Relaxed surfaces of Zr5Si3O (P63/mcm)

Miller indices refer to the conventional cell with roughly a = 7.9 Å, c = 5.5 Å. A slab's termination, or an adsorbate's site, needn't be the most stable one. Unless it was free, the lattice is the bulk crystal's, which may come from another functional.

A (0001) slab (4 O, 12 Si and 20 Zr atoms), relaxed in r2SCAN with the first 15 atoms held:
36
Lattice="7.9277 0 0 -3.9638 6.8656 0 0 0 26.1379" pbc="T T F"
Si 3.184 0 11.677
Zr 6.008 0 11.677
Zr 0.96 1.662 11.677
Si -1.592 2.757 11.677
Si 2.372 4.108 11.677
Zr -3.004 5.203 11.677
O 0 0 13.069
Zr 3.964 2.289 13.069
Zr 0 4.577 13.069
Zr 1.919 0 14.461
Si 4.744 0 14.461
Zr -0.96 1.662 14.461
Si 1.592 2.757 14.461
Si -2.372 4.108 14.461
Zr 3.004 5.203 14.461
Zr 3.964 2.289 7.452
Zr 0 4.577 7.452
Si 4.761 0 8.713
Si 1.583 2.742 8.713
Si -2.381 4.123 8.713
Zr 1.949 0 9.054
Zr -0.974 1.688 9.054
Zr 2.989 5.178 9.054
Zr 3.964 2.289 10.222
Zr 0 4.577 10.222
O 0 0 10.349
O 0 0 15.771
Zr 3.964 2.289 16.01
Zr 0 4.577 16.01
Si 3.195 0 17.162
Zr 6.099 0 17.19
Zr 0.914 1.583 17.19
Si -1.597 2.767 17.162
Si 2.366 4.099 17.162
Zr -3.05 5.282 17.19
O 0 0 18.251

A (11-22) slab (10 O, 30 Si and 50 Zr atoms), relaxed in r2SCAN:
90
Lattice="9.6882 0 0 0 13.7311 0 0 0 25.4955" pbc="T T F"
Si 0.386 0 7.709
Zr 5.028 1.635 7.92
Zr 5.028 12.096 7.92
Si 9.086 4.138 7.953
Si 9.086 9.593 7.953
Zr 1.454 2.422 8.07
Zr 6.386 4.57 8.074
Zr 6.386 9.161 8.074
Zr 1.454 11.309 8.07
O 6.461 0 8.198
Si 3.737 4.085 8.347
Zr 9.154 6.866 8.324
Si 3.737 9.646 8.347
O 1.603 6.866 8.49
Zr 3.864 6.866 8.453
Si 2.852 0 8.565
Zr 8.091 1.648 8.841
Zr 8.091 12.083 8.841
Si 6.542 6.866 9.552
Zr 1.643 5.158 9.872
Zr 1.643 8.573 9.872
Si 5.986 2.763 10.243
Si 5.986 10.968 10.243
Zr 3.216 2.216 10.405
Zr 3.216 11.515 10.405
Zr 0.785 0 10.541
Zr 5.765 0 10.523
O 8.046 0 10.511
Zr 8.032 4.626 10.481
O 3.301 6.866 10.51
Zr 8.032 9.105 10.481
Si 0.467 2.748 10.649
Si 0.467 10.983 10.649
Zr 4.858 5.192 11.091
Zr 4.858 8.539 11.091
Si 9.543 6.866 11.216
Si 3.392 0 12.04
Zr 8.108 1.67 12.177
Zr 8.108 12.061 12.177
Si 2.738 4.096 12.475
Si 2.738 9.635 12.475
O 0 0 12.748
Zr 4.844 2.283 12.748
Zr 0 4.545 12.748
Zr 2.465 6.866 12.678
O 4.844 6.866 12.748
Zr 0 9.186 12.748
Zr 4.844 11.448 12.748
Zr 7.223 6.866 12.818
Si 6.95 4.096 13.02
Si 6.95 9.635 13.02
Zr 1.581 1.67 13.319
Zr 1.581 12.061 13.319
Si 6.296 0 13.456
Si 0.145 6.866 14.279
Zr 4.83 5.192 14.404
Zr 4.83 8.539 14.404
Si 9.221 2.748 14.847
Si 9.221 10.983 14.847
O 1.643 0 14.985
Zr 3.923 0 14.972
Zr 8.903 0 14.955
Zr 1.656 4.626 15.015
O 6.387 6.866 14.985
Zr 1.656 9.105 15.015
Zr 6.472 2.216 15.09
Zr 6.472 11.515 15.09
Si 3.702 2.763 15.253
Si 3.702 10.968 15.253
Zr 8.045 5.158 15.624
Zr 8.045 8.573 15.624
Si 3.146 6.866 15.944
Zr 1.597 1.648 16.655
Zr 1.597 12.083 16.655
Si 6.837 0 16.931
Zr 5.825 6.866 17.042
O 8.086 6.866 17.006
Si 5.951 4.085 17.148
Si 5.951 9.646 17.148
Zr 0.534 6.866 17.172
O 3.227 0 17.298
Zr 8.234 2.422 17.426
Zr 3.302 4.57 17.421
Zr 3.302 9.161 17.421
Zr 8.234 11.309 17.426
Si 0.603 4.138 17.542
Si 0.603 9.593 17.542
Zr 4.66 1.635 17.575
Zr 4.66 12.096 17.575
Si 9.302 0 17.786

A (21-31) slab (10 O, 30 Si and 50 Zr atoms), relaxed in r2SCAN with the first 28 atoms held:
90
Lattice="9.6882 0 0 3.1588 13.3013 0 0 0 26.404" pbc="T T F"
Zr 3.186 1.597 11.223
Zr 6.445 0.77 11.456
Si 8.207 5.263 11.491
O 4.802 5.855 11.848
Si 11.085 6.446 12.204
Zr 3.159 10.939 12.24
Zr 6.417 10.112 12.473
Zr 8.045 2.722 12.632
Si 1.098 2.288 12.917
Si 7.501 12.94 12.899
Zr 3.216 4.493 12.968
Zr 4.031 7.775 13.005
O 6.402 7.806 13.024
Zr 8.773 7.837 13.042
Si 8.548 0.023 13.13
Si 5.304 2.672 13.149
Zr 9.588 11.119 13.079
Zr 4.759 12.89 13.416
Zr 6.387 5.5 13.575
Zr 9.646 4.673 13.808
Si 11.408 9.166 13.843
O 8.003 9.758 14.2
Zr 3.201 1.541 14.592
Si 4.597 10.349 14.556
Zr 6.46 0.714 14.825
Zr 11.246 6.625 14.984
Si 7.543 3.542 15.251
Si 4.299 6.191 15.269
Si 7.987 12.238 7.637
Zr 6.374 2.892 7.655
Zr 4.943 7.836 7.901
Zr 9.751 2.373 7.981
Si 10.734 4.958 8.193
O 0.03 0.052 8.333
Si 5.182 5.237 8.331
Si 7.697 8.016 8.319
Zr 7.435 0.027 8.389
Zr 2.354 0.099 8.442
Zr 9.706 10.132 8.391
Si 2.344 8.409 8.539
Zr 3.189 3.336 8.583
Zr 7.969 5.141 8.624
Zr 3.212 11.12 8.915
Si 4.911 1.133 9.005
Zr 6.332 10.251 8.952
O 1.569 1.948 9.617
Zr 9.727 7.006 9.786
Si 7.908 2.602 9.878
Zr 3.198 6.2 10.061
Si 4.22 8.954 10.396
Zr 8.014 12.039 10.362
Si 10.787 11.72 10.54
Zr 9.72 0.61 10.661
O 3.198 3.833 10.718
Zr 10.498 3.885 10.715
Zr 6.358 7.21 10.72
Si 8.388 9.301 10.663
Zr 5.601 3.953 10.757
Si 5.271 12.08 10.79
Zr 11.18 9.016 11.082
Zr 6.406 8.379 15.318
Zr 7.198 11.658 15.289
Zr 11.994 11.723 15.33
O 9.604 11.781 15.319
Zr 9.621 1.703 15.397
Si 2.031 3.901 15.442
Zr 4.795 3.541 15.684
Si 8.56 6.665 15.656
Zr 9.581 9.429 15.962
Si 4.907 13.003 16.175
Zr 3.1 8.583 16.256
O 8.068 0.34 16.428
Si 4.725 1.176 17.072
Zr 6.433 5.395 17.058
Zr 9.654 4.546 17.212
Zr 4.845 10.446 17.424
Si 10.437 7.304 17.491
Zr 9.611 12.274 17.455
Zr 7.304 2.211 17.575
O 9.556 2.159 17.692
Zr 2.207 2.366 17.682
Zr 3.045 5.452 17.71
Si 7.627 10.381 17.712
Si 5.111 7.63 17.808
Si 11.756 10.635 17.839
Zr 7.835 7.79 18.148
Zr 12.764 13.226 18.055
Si 4.907 3.379 18.393
Zr 6.439 12.696 18.417
O 1.564 4.182 18.504

A (10-10) slab (4 O, 12 Si and 20 Zr atoms), relaxed in r2SCAN with the first 14 atoms held:
36
Lattice="5.569 0 0 0 7.9277 0 0 0 27.0688" pbc="T T F"
Si 1.392 2.372 11.608
Si 4.177 5.556 11.608
Zr 0 0 12.077
Zr 2.784 0 12.077
Zr 4.177 3.004 12.703
Zr 1.392 4.924 12.703
Si 4.177 0.78 14.366
Zr 1.392 2.044 14.366
O 0 3.964 14.366
O 2.784 3.964 14.366
Zr 4.177 5.883 14.366
Si 1.392 7.148 14.366
Zr 4.177 3.004 16.028
Zr 1.392 4.924 16.028
Si 1.392 3.316 7.49
Si 4.177 4.612 7.49
Zr 4.177 1.757 7.602
Zr 1.392 6.17 7.602
O 0 0 7.689
O 2.784 0 7.689
Zr 1.392 1.005 9.082
Zr 4.177 6.923 9.082
Zr 0 3.964 9.806
Zr 2.784 3.964 9.806
Si 4.177 1.589 10.259
Si 1.392 6.339 10.259
Zr 0 0 16.672
Zr 2.784 0 16.672
Si 1.392 2.392 17.08
Si 4.177 5.535 17.08
Si 4.177 1.533 18.647
Si 1.392 6.394 18.647
Zr 0 3.964 18.883
Zr 2.784 3.964 18.883
Zr 1.392 1.069 19.426
Zr 4.177 6.858 19.426

A (10-11) slab (12 O, 36 Si and 60 Zr atoms), relaxed in r2SCAN:
108
Lattice="9.6882 0 0 3.2011 14.4675 0 0 0 28.0432" pbc="T T F"
Zr 1.727 4.19 7.738
O 3.252 5.496 7.789
Zr 8.13 11.375 7.752
Zr 4.835 10.846 8.145
Zr 8.015 3.63 8.163
Si 9.467 5.978 8.216
Si 6.278 13.224 8.29
Si 5.95 1.958 8.681
Si 2.735 9.225 8.696
Zr 3.161 1.444 8.809
Zr 4.804 4.481 8.789
Zr 9.637 8.662 8.798
Zr 11.236 11.694 8.793
Si 0.476 2.001 8.979
Si 6.978 9.259 9.041
Zr 2.511 6.555 9.586
Zr 8.923 13.787 9.696
O 4.866 6.461 9.84
Zr 7.204 6.523 9.806
O 11.223 13.668 9.785
Zr 3.951 13.752 9.776
Si 9.102 11.028 10.287
Si 2.692 3.787 10.358
Zr 9.635 4.333 10.439
Zr 6.347 11.553 10.482
Si 3.612 11.126 10.624
Zr 8.075 1.343 10.681
Si 6.89 3.907 10.686
Zr 4.846 8.573 10.681
Si 9.81 7.017 11.105
Si 6.528 14.238 11.09
Zr 4.773 2.145 11.176
Zr 11.192 9.417 11.172
Zr 11.302 12.698 11.844
O 3.204 14.457 11.84
Zr 1.562 1.759 11.89
Zr 4.874 5.461 11.86
O 6.467 7.234 11.88
Zr 8.023 9.003 11.915
Si 6.304 0.229 12.544
Si 3.047 7.466 12.511
Zr 1.602 5.088 12.567
Zr 8.069 12.315 12.552
Zr 8.055 5.848 12.948
Zr 4.789 13.083 12.937
Si 9.202 3.272 12.971
Si 5.989 10.525 13.024
Zr 3.25 10.134 13.248
Zr 6.467 2.894 13.277
Si 3.698 3.412 13.394
Si 10.169 10.656 13.421
O 1.583 0.721 14.014
Zr 8.914 0.706 13.991
Zr 5.687 7.942 13.987
O 8.063 7.948 14.03
Zr 3.958 0.727 14.057
Zr 10.42 7.963 14.052
Si 5.948 5.257 14.649
Si 12.366 12.481 14.622
Zr 3.179 5.775 14.767
Zr 9.597 13.003 14.795
Si 6.858 12.612 15.019
Zr 1.59 2.821 15.096
Si 10.132 5.398 15.072
Zr 8.058 10.054 15.106
Si 6.599 1.203 15.532
Zr 8.044 3.581 15.476
Si 3.342 8.44 15.499
Zr 4.778 10.822 15.491
Zr 4.824 14.134 16.128
O 3.179 1.435 16.164
Zr 4.772 3.208 16.183
Zr 8.084 6.91 16.153
O 9.643 8.68 16.204
Zr 11.233 10.438 16.199
Si 9.524 1.652 16.938
Zr 4.872 6.524 16.868
Zr 11.343 13.72 16.871
Si 6.319 8.899 16.953
Zr 4.8 0.096 17.362
Si 2.756 4.762 17.357
Zr 11.259 7.326 17.363
Si 9.235 12.011 17.419
Zr 9.699 4.336 17.604
Zr 6.5 11.584 17.561
Si 6.954 4.882 17.686
Si 3.745 12.109 17.756
Zr 2.442 2.146 18.237
O 4.78 2.208 18.203
Zr 3.924 9.35 18.347
Zr 8.896 9.384 18.267
O 11.313 9.469 18.258
Zr 7.135 2.115 18.457
Si 5.869 13.878 19.002
Si 9.17 6.669 19.064
Zr 0.009 0.008 19.245
Zr 6.485 7.225 19.235
Zr 4.842 4.188 19.254
Zr 11.299 11.443 19.25
Si 10.112 13.912 19.347
Si 3.696 6.711 19.362
Si 9.867 2.691 19.827
Si 6.569 9.912 19.754
Zr 1.631 5.039 19.88
Zr 8.012 12.291 19.898
O 6.394 3.173 20.254
Zr 7.919 4.479 20.306
Zr 4.717 11.762 20.291

A (11-21) slab (8 O, 24 Si and 40 Zr atoms), relaxed in r2SCAN with the first 26 atoms held:
72
Lattice="9.6882 0 0 -0.0424 9.6881 0 0 0 27.5996" pbc="T T F"
Zr 6.46 6.488 11.657
O 0 0 12.516
Zr 2.371 0.025 12.541
Zr 0.015 2.371 12.541
Zr 6.445 3.229 12.516
Zr 3.201 6.459 12.516
Zr 9.631 7.317 12.49
Zr 7.275 9.663 12.49
Zr 3.186 3.2 13.374
Si 5.006 1.12 13.641
Si 1.098 5.011 13.641
Si 5.304 5.327 13.959
O 1.601 1.608 14.13
Zr 8.045 4.837 14.13
Zr 4.802 8.066 14.13
Si 7.543 7.576 14.302
Si 7.883 2.095 14.62
Si 2.06 7.892 14.62
Zr 0.015 0.015 14.887
Zr 3.186 0.844 15.72
Zr 0.83 3.19 15.72
O 3.201 3.215 15.745
Zr 9.646 6.445 15.745
Zr 6.402 9.674 15.745
Zr 5.572 3.241 15.771
Zr 3.216 5.586 15.771
Si 8.421 8.458 7.539
Zr 8.156 1.317 7.555
Zr 1.281 8.162 7.555
Si 1.283 1.289 7.943
O 4.803 4.824 8.069
Si 5.585 1.511 8.317
Si 1.487 5.591 8.317
Zr 3.354 3.369 8.528
Zr 9.633 3.299 9.177
Zr 6.409 4.174 9.245
Zr 4.146 6.427 9.245
Zr 3.257 9.647 9.177
O 6.444 6.472 9.429
Zr 8.771 6.528 9.375
Zr 6.489 8.8 9.375
Zr 9.632 9.674 10.15
Si 7.493 1.743 10.257
Si 1.711 7.501 10.257
Si 2.001 2.009 10.57
Zr 4.766 1.635 10.923
Zr 1.615 4.773 10.923
O 8.052 8.087 10.927
Si 4.362 4.381 11.122
Si 8.55 4.671 11.379
Si 4.633 8.57 11.379
Zr 6.363 6.391 16.607
Si 8.223 4.334 16.919
Si 4.298 8.242 16.919
O 4.813 4.834 17.249
Si 8.463 8.5 17.187
Zr 8.139 1.58 17.316
Zr 1.545 8.146 17.316
Si 1.235 1.24 17.684
Si 5.402 1.471 17.993
Zr 3.231 3.245 17.966
Si 1.448 5.409 17.993
Zr 6.399 4.039 18.866
Zr 4.011 6.416 18.866
Zr 8.689 6.453 18.929
Zr 6.415 8.717 18.929
O 6.374 6.402 19.006
Zr 3.296 0.05 19.073
Zr 0.035 3.296 19.073
Zr 9.487 9.528 19.636
Si 7.554 1.721 19.978
Si 1.688 7.561 19.978

A (20-21) slab (8 O, 24 Si and 40 Zr atoms), relaxed in r2SCAN with the first 27 atoms held:
72
Lattice="7.9277 0 0 3.9638 13.0839 0 0 0 26.5334" pbc="T T F"
Zr 0.96 2.683 11.107
Zr 1.919 5.926 11.153
Si 4.744 5.926 11.153
Zr 8.887 9.168 11.199
Zr 3.964 10.682 11.396
Si 9.519 12.113 11.728
O 7.928 7.111 11.883
Si 6.336 2.109 12.039
Zr 3.964 3.54 12.37
Zr 6.968 5.054 12.568
Si 3.184 8.296 12.614
Zr 6.008 8.296 12.614
Zr 6.968 11.539 12.66
Zr 3.964 13.053 12.857
Si 2.372 1.4 13.189
O 7.928 9.481 13.344
Si 1.592 4.479 13.5
Zr 3.964 5.91 13.831
Zr 8.887 7.424 14.029
Zr 4.924 0.825 14.121
Si 4.744 10.667 14.075
Zr 9.847 10.667 14.075
Zr 7.928 2.339 14.318
Si 5.556 3.77 14.65
O 7.928 11.852 14.806
Si 6.336 6.849 14.961
Zr 3.964 8.281 15.293
O 4.292 13.055 7.767
Si 5.685 8.388 7.93
Zr 8.222 9.197 8.051
Si 4.605 1.344 8.327
Zr 4.91 11.155 8.305
Zr 1.845 1.25 8.374
Zr 4.121 5.758 8.427
Zr 8.819 4.456 8.578
Si 9.591 7.01 8.636
O 7.918 2.474 9.041
Si 10.293 10.61 9.15
Zr 7.884 11.882 9.367
Zr 6.934 0.37 9.508
Si 3.222 3.458 9.545
Zr 6.003 3.498 9.75
Zr 6.984 6.8 9.771
Zr 3.794 8.309 9.835
Si 6.351 9.587 10.118
O 7.907 4.704 10.513
Si 5.545 12.828 10.602
Zr 3.932 1.154 10.963
Zr 2.996 3.214 15.525
Zr 6.972 9.749 15.478
Zr 6.02 13.008 15.456
Si 11.121 13.007 15.573
Zr 7.972 4.748 15.725
O 3.979 1.192 16.149
Si 2.424 6.127 16.168
Si 9.497 9.361 16.55
Zr 5.89 2.352 16.928
Zr 4.147 10.632 16.873
Zr 8.864 12.15 16.904
Zr 4.996 5.449 17.027
Si 8.655 2.443 17.142
Zr 7.974 7.061 17.359
Si 5.528 8.281 17.578
O 3.952 3.465 17.655
Si 6.266 11.965 18.034
Zr 3.068 1.424 18.061
Zr 7.785 0.13 18.256
Si 7.285 4.451 18.337
Zr 2.104 4.578 18.299
Zr 2.949 7.862 18.356
Zr 7.605 9.757 18.614
Si 10.154 10.551 18.75

A (22-41) slab (12 O, 36 Si and 60 Zr atoms), relaxed in r2SCAN with the first 43 atoms held:
108
Lattice="13.6712 0 0 6.7755 11.8741 0 0 0 26.1039" pbc="T T F"
Si 16.151 4.628 11.135
Si 12.024 11.734 11.135
O 0 0 11.234
Zr 11.373 3.958 11.234
Zr 9.074 7.916 11.234
Si 8.422 0.14 11.334
Si 4.296 7.246 11.334
Zr 16.487 9.575 11.642
Zr 11.424 0.617 11.672
Zr 6.198 9.616 11.672
Si 13.852 8.044 11.9
O 2.269 1.317 12.168
Zr 13.641 5.275 12.168
Zr 11.343 9.233 12.168
Si 11.131 6.464 12.436
Zr 6.784 2.018 12.664
Zr 5.115 4.893 12.664
Zr 8.496 4.934 12.694
Si 9.786 2.495 13.002
Si 7.017 7.263 13.002
O 4.537 2.635 13.102
Zr 15.91 6.593 13.102
Zr 13.611 10.551 13.102
Si 12.959 2.775 13.201
Si 8.833 9.88 13.201
Zr 0.578 0.336 13.51
Zr 3.959 0.377 13.539
Zr 2.29 3.252 13.539
Si 18.389 10.679 13.767
O 6.806 3.952 14.035
Zr 18.178 7.91 14.035
Zr 15.88 11.868 14.035
Si 15.668 9.099 14.303
Zr 11.321 4.652 14.531
Zr 9.652 7.527 14.531
Zr 13.033 7.569 14.561
Si 14.323 5.129 14.869
Si 11.554 9.898 14.869
Zr 11.373 1.312 14.969
O 9.074 5.27 14.969
Zr 6.776 9.228 14.969
Si 6.594 0.641 15.068
Si 3.825 5.41 15.068
Si 9.128 2.096 7.736
Zr 13.464 2.35 7.722
O 11.057 6.421 7.738
Si 6.344 6.889 7.736
Zr 8.714 10.53 7.722
Zr 7.472 4.339 8.019
Zr 10.807 4.399 8.07
Zr 9.176 7.206 8.07
Si 4.974 2.889 8.231
Zr 4.436 0.11 8.388
Zr 2.294 3.798 8.388
Si 1.934 1.123 8.722
O 13.695 7.953 8.8
Zr 18.153 8.635 9.045
Zr 16.497 11.488 9.045
Si 11.346 1.895 9.179
Si 7.269 8.915 9.179
Zr 19.9 11.557 9.162
Zr 6.866 1.245 9.259
Zr 4.484 5.347 9.259
Si 13.485 4.578 9.409
O 16.017 9.301 9.366
Si 10.659 9.443 9.409
Zr 12.015 6.978 9.638
Zr 15.303 7.039 9.757
Zr 13.698 9.802 9.757
Si 9.283 5.391 10.069
Zr 9.023 2.657 10.398
Zr 6.78 6.52 10.398
O 18.174 10.554 10.44
Si 6.452 3.747 10.487
Zr 3.93 2.282 10.817
Zr 14.275 2.275 10.845
Zr 9.051 11.27 10.845
Zr 5.174 3.005 15.378
Zr 8.534 2.981 15.408
Zr 6.818 5.934 15.408
Si 2.66 1.545 15.756
Zr 13.731 2.581 15.811
O 11.29 6.556 15.77
Zr 9.047 10.647 15.811
Si 20.137 11.694 16.23
Zr 15.8 7.325 16.439
Zr 14.192 10.092 16.439
Zr 17.472 10.147 16.448
Si 9.287 0.623 16.789
Si 5.144 7.758 16.789
O 13.459 7.816 16.827
Si 11.312 3.347 16.984
Zr 15.855 4.048 16.968
Si 8.513 8.167 16.984
Zr 11.374 11.765 16.968
Zr 9.6 5.575 17.055
Zr 12.959 5.62 17.159
Zr 11.304 8.47 17.159
O 15.809 9.181 17.379
Si 7.195 4.178 17.452
Zr 6.886 1.584 17.723
Zr 4.788 5.196 17.723
Si 4.083 2.371 17.939
Zr 11.901 0.944 18.137
Zr 6.719 9.869 18.137
Zr 1.534 0.891 18.204
Si 13.562 3.17 18.453
Si 9.475 10.208 18.453
